Relaxed structures: Amm2 KNbO3(010) on P42/mnm SnO2(110)

3 cells of KNbO3(010) on 3 of SnO2(110), with [10-1] along [1-10]; the film is strained by −1.3% and −3.5% in the plane and +1.5% along its normal. The learned potential PET-MAD placed the film on the substrate, for up to three pairs of terminations. DFT then relaxed up to 6 Å on each side of the interface, with the rest of the substrate held and the rest of the film rigid, and the same atoms of each slab alone.

The interface (21 K, 21 Nb, 135 O and 36 Sn atoms), relaxed in r2SCAN+rVV10:
213
Lattice="0 6.7203 0 -9.6145 0 0 0 0 53.76" pbc="T T F"
O -6.411 0 6.829
O -3.206 0 6.829
O -0.001 0 6.829
O -8.012 2.111 8.002
O -4.807 2.111 8.002
O -1.602 2.111 8.002
O -8.013 4.6 7.999
O -4.808 4.6 7.999
O -1.603 4.6 7.999
Sn -8.012 6.716 7.994
Sn -4.808 6.716 7.994
Sn -1.603 6.716 7.994
Sn -6.411 3.356 8.265
Sn -3.206 3.356 8.265
Sn -0.001 3.356 8.265
O -9.613 6.716 9.442
O -6.408 6.716 9.442
O -3.203 6.716 9.442
O -6.41 3.359 10.258
O -3.205 3.359 10.258
O -0.001 3.359 10.258
O -8.012 1.313 11.535
O -4.807 1.313 11.535
O -1.602 1.313 11.535
O -8.012 5.403 11.536
O -4.807 5.403 11.536
O -1.603 5.403 11.536
Sn -6.41 6.718 11.488
Sn -3.205 6.718 11.488
Sn 0 6.718 11.488
Sn -8.012 3.358 11.578
Sn -4.808 3.358 11.578
Sn -1.603 3.358 11.578
O -6.41 3.36 12.834
O -3.205 3.36 12.834
O 0 3.36 12.834
O -6.41 0 13.582
O -3.205 0 13.582
O 0 0 13.582
Sn -8.012 0 14.888
Sn -4.807 0 14.888
Sn -1.602 0 14.888
O -8.012 2.054 14.888
O -4.807 2.054 14.888
O -1.602 2.054 14.888
Sn -6.41 3.36 14.888
Sn -3.205 3.36 14.888
Sn 0 3.36 14.888
O -8.012 4.666 14.888
O -4.807 4.666 14.888
O -1.602 4.666 14.888
O -6.41 0 16.194
O -3.205 0 16.194
O 0 0 16.194
O -6.41 3.36 16.942
O -3.205 3.36 16.942
O 0 3.36 16.942
Sn -6.41 0 18.248
Sn -3.205 0 18.248
Sn 0 0 18.248
O -8.012 1.306 18.248
O -4.807 1.306 18.248
O -1.602 1.306 18.248
Sn -8.012 3.36 18.248
Sn -4.807 3.36 18.248
Sn -1.602 3.36 18.248
O -8.012 5.414 18.248
O -4.807 5.414 18.248
O -1.602 5.414 18.248
O -6.41 3.36 19.555
O -3.205 3.36 19.555
O 0 3.36 19.555
O -6.41 0 20.302
O -3.205 0 20.302
O 0 0 20.302
Sn -8.019 0.005 21.603
Sn -4.81 0.009 21.593
O -8.024 2.061 21.601
O -4.806 2.062 21.588
O -1.589 2.052 21.603
Sn -6.414 3.356 21.621
Sn -3.199 3.363 21.591
Sn 0 3.365 21.63
O -8.011 4.668 21.624
O -4.816 4.672 21.63
O -1.592 4.668 21.584
Sn -1.595 6.719 21.598
O -3.196 0.01 22.897
O -6.416 0.074 22.878
O -0.008 6.712 22.919
O -3.163 3.346 23.605
O -6.428 3.283 23.687
O 0 3.374 23.715
O -7.899 5.418 24.846
Sn -6.43 0.138 24.912
O -8.112 1.332 24.919
O -4.78 1.314 24.888
Sn -4.765 3.378 24.908
O -4.916 5.444 24.937
O -1.618 5.391 24.931
Sn -3.22 6.683 24.926
Sn -1.602 3.325 25.017
Sn -8.012 3.383 25.043
Sn -9.6 6.61 24.978
O -1.556 1.236 25.191
O -3.219 3.34 26.179
O -6.299 3.32 26.345
O -0.026 3.474 26.425
O -3.501 6.451 26.901
O -6.685 0.758 26.996
O -9.171 6.098 26.953
K -5.91 5.421 28.002
Nb -6.286 2.153 28.115
K -9.468 1.475 28.291
Nb -9.304 4.799 28.297
O -4.511 1.717 28.372
O -7.806 3.639 28.353
K -3.011 3.775 28.514
Nb -3.013 0.257 28.585
O -1.471 5.932 28.594
O -7.016 1.396 29.704
O -2.176 1.578 29.728
O -0.622 3.699 29.671
O -8.539 5.895 29.724
O -3.977 5.997 29.796
O -5.43 3.698 29.865
K -7.825 3.647 31.14
Nb -7.845 0.263 31.201
K -4.66 1.448 31.243
O -9.397 1.477 31.167
Nb -1.41 2.587 31.217
O -2.97 3.786 31.239
Nb -4.723 4.685 31.232
K -1.406 5.942 31.271
O -6.207 5.974 31.317
O -7.021 1.498 32.645
O -2.176 1.512 32.6
O -0.552 3.729 32.635
O -8.628 5.965 32.618
O -5.388 3.712 32.708
O -3.778 5.984 32.687
Nb -3.117 0.308 34.094
K -9.453 1.458 34.096
O -4.574 1.516 34.1
Nb -6.322 2.548 34.094
K -3.043 3.698 34.096
O -7.779 3.756 34.1
Nb -9.526 4.788 34.094
K -6.248 5.938 34.096
O -1.369 5.997 34.1
O -6.979 1.489 35.53
O -0.569 3.729 35.53
O -3.774 5.969 35.53
O -2.173 1.49 35.55
O -5.378 3.73 35.55
O -8.583 5.97 35.55
Nb -7.924 0.308 36.978
O -9.381 1.516 36.983
K -4.646 1.458 36.98
Nb -1.514 2.548 36.978
K -7.85 3.698 36.98
O -2.972 3.756 36.983
Nb -4.719 4.788 36.978
K -1.441 5.938 36.98
O -6.176 5.997 36.983
O -6.981 1.49 38.434
O -2.171 1.489 38.413
O -5.376 3.729 38.413
O -0.571 3.73 38.434
O -8.581 5.969 38.413
O -3.776 5.97 38.434
Nb -3.117 0.308 39.861
K -9.453 1.458 39.863
O -4.574 1.516 39.867
Nb -6.322 2.548 39.861
K -3.043 3.698 39.863
O -7.779 3.756 39.867
Nb -9.526 4.788 39.861
K -6.248 5.938 39.863
O -1.369 5.997 39.867
O -6.979 1.489 41.297
O -2.173 1.49 41.317
O -5.378 3.73 41.317
O -0.569 3.729 41.297
O -8.583 5.97 41.317
O -3.774 5.969 41.297
Nb -7.91 0.282 42.748
O -9.368 1.528 42.725
K -4.624 1.469 42.718
Nb -1.5 2.522 42.748
K -7.829 3.709 42.718
O -2.958 3.768 42.725
Nb -4.705 4.762 42.748
K -1.419 5.949 42.718
O -6.163 6.008 42.725
O -6.937 1.556 44.109
O -0.527 3.796 44.109
O -3.732 6.036 44.109
O -2.083 1.618 44.278
O -5.288 3.858 44.278
O -8.492 6.098 44.278
Nb -3.098 0.218 45.563
Nb -6.302 2.458 45.563
Nb -9.507 4.698 45.563
O -4.462 1.663 45.691
O -7.666 3.904 45.691
O -1.257 6.144 45.691
K -9.387 1.477 45.951
K -2.978 3.717 45.951
K -6.183 5.957 45.951
O -6.948 1.525 46.923
O -0.538 3.765 46.923
O -3.743 6.006 46.923

The strained slab of Amm2 KNbO3(010) alone (21 K, 21 Nb and 63 O atoms), relaxed in r2SCAN+rVV10:
105
Lattice="0 6.7203 0 -9.6145 0 0 0 0 33.6" pbc="T T F"
O -6.956 1.549 6.867
O -0.547 3.789 6.867
O -3.752 6.029 6.866
K -9.382 1.515 7.835
K -2.973 3.756 7.835
K -6.178 5.996 7.835
O -4.459 1.706 8.067
O -7.664 3.946 8.067
O -1.254 6.186 8.067
Nb -3.097 0.254 8.211
Nb -6.301 2.494 8.211
Nb -9.506 4.734 8.211
O -2.077 1.665 9.484
O -5.282 3.905 9.484
O -8.487 6.145 9.484
O -6.934 1.607 9.677
O -0.524 3.847 9.677
O -3.729 6.087 9.677
Nb -7.859 0.283 11.023
O -9.366 1.564 11.048
Nb -1.45 2.524 11.023
O -2.956 3.804 11.048
Nb -4.654 4.764 11.023
O -6.161 6.044 11.048
K -4.616 1.491 11.061
K -7.821 3.731 11.061
K -1.411 5.971 11.061
O -2.198 1.499 12.423
O -5.402 3.739 12.423
O -8.607 5.979 12.423
O -6.995 1.516 12.503
O -0.586 3.756 12.503
O -3.79 5.996 12.503
Nb -3.117 0.327 13.916
K -9.453 1.476 13.919
O -4.575 1.535 13.922
Nb -6.322 2.567 13.916
K -3.044 3.717 13.919
O -7.779 3.775 13.922
Nb -9.527 4.807 13.916
K -6.248 5.957 13.919
O -1.37 6.015 13.922
O -6.979 1.508 15.352
O -2.174 1.509 15.373
O -5.379 3.749 15.373
O -0.569 3.748 15.352
O -8.584 5.989 15.373
O -3.774 5.988 15.352
Nb -7.925 0.327 16.8
O -9.382 1.535 16.806
K -4.646 1.476 16.802
Nb -1.515 2.567 16.8
K -7.851 3.717 16.802
O -2.972 3.775 16.806
Nb -4.72 4.807 16.8
O -6.177 6.015 16.806
K -1.441 5.957 16.802
O -2.172 1.508 18.236
O -5.377 3.748 18.236
O -8.582 5.988 18.236
O -6.981 1.509 18.256
O -0.572 3.749 18.256
O -3.776 5.989 18.256
Nb -3.117 0.327 19.684
K -9.453 1.476 19.686
O -4.575 1.535 19.689
Nb -6.322 2.567 19.684
K -3.044 3.717 19.686
O -7.779 3.775 19.689
Nb -9.527 4.807 19.684
K -6.248 5.957 19.686
O -1.37 6.015 19.689
O -6.979 1.508 21.119
O -2.174 1.509 21.14
O -5.379 3.749 21.14
O -0.569 3.748 21.119
O -8.584 5.989 21.14
O -3.774 5.988 21.119
O -9.368 1.547 22.548
K -4.624 1.488 22.54
K -7.829 3.728 22.54
O -2.958 3.787 22.548
O -6.163 6.027 22.548
K -1.419 5.968 22.54
Nb -7.91 0.3 22.571
Nb -1.5 2.541 22.571
Nb -4.705 4.781 22.571
O -6.937 1.574 23.931
O -0.528 3.814 23.931
O -3.733 6.054 23.931
O -2.083 1.637 24.101
O -5.288 3.877 24.101
O -8.493 6.117 24.101
Nb -3.098 0.236 25.385
Nb -6.303 2.476 25.385
Nb -9.508 4.716 25.385
O -4.462 1.682 25.514
O -7.667 3.922 25.514
O -1.257 6.162 25.514
K -9.388 1.495 25.774
K -2.978 3.735 25.774
K -6.183 5.976 25.774
O -6.948 1.544 26.745
O -0.539 3.784 26.745
O -3.743 6.024 26.745
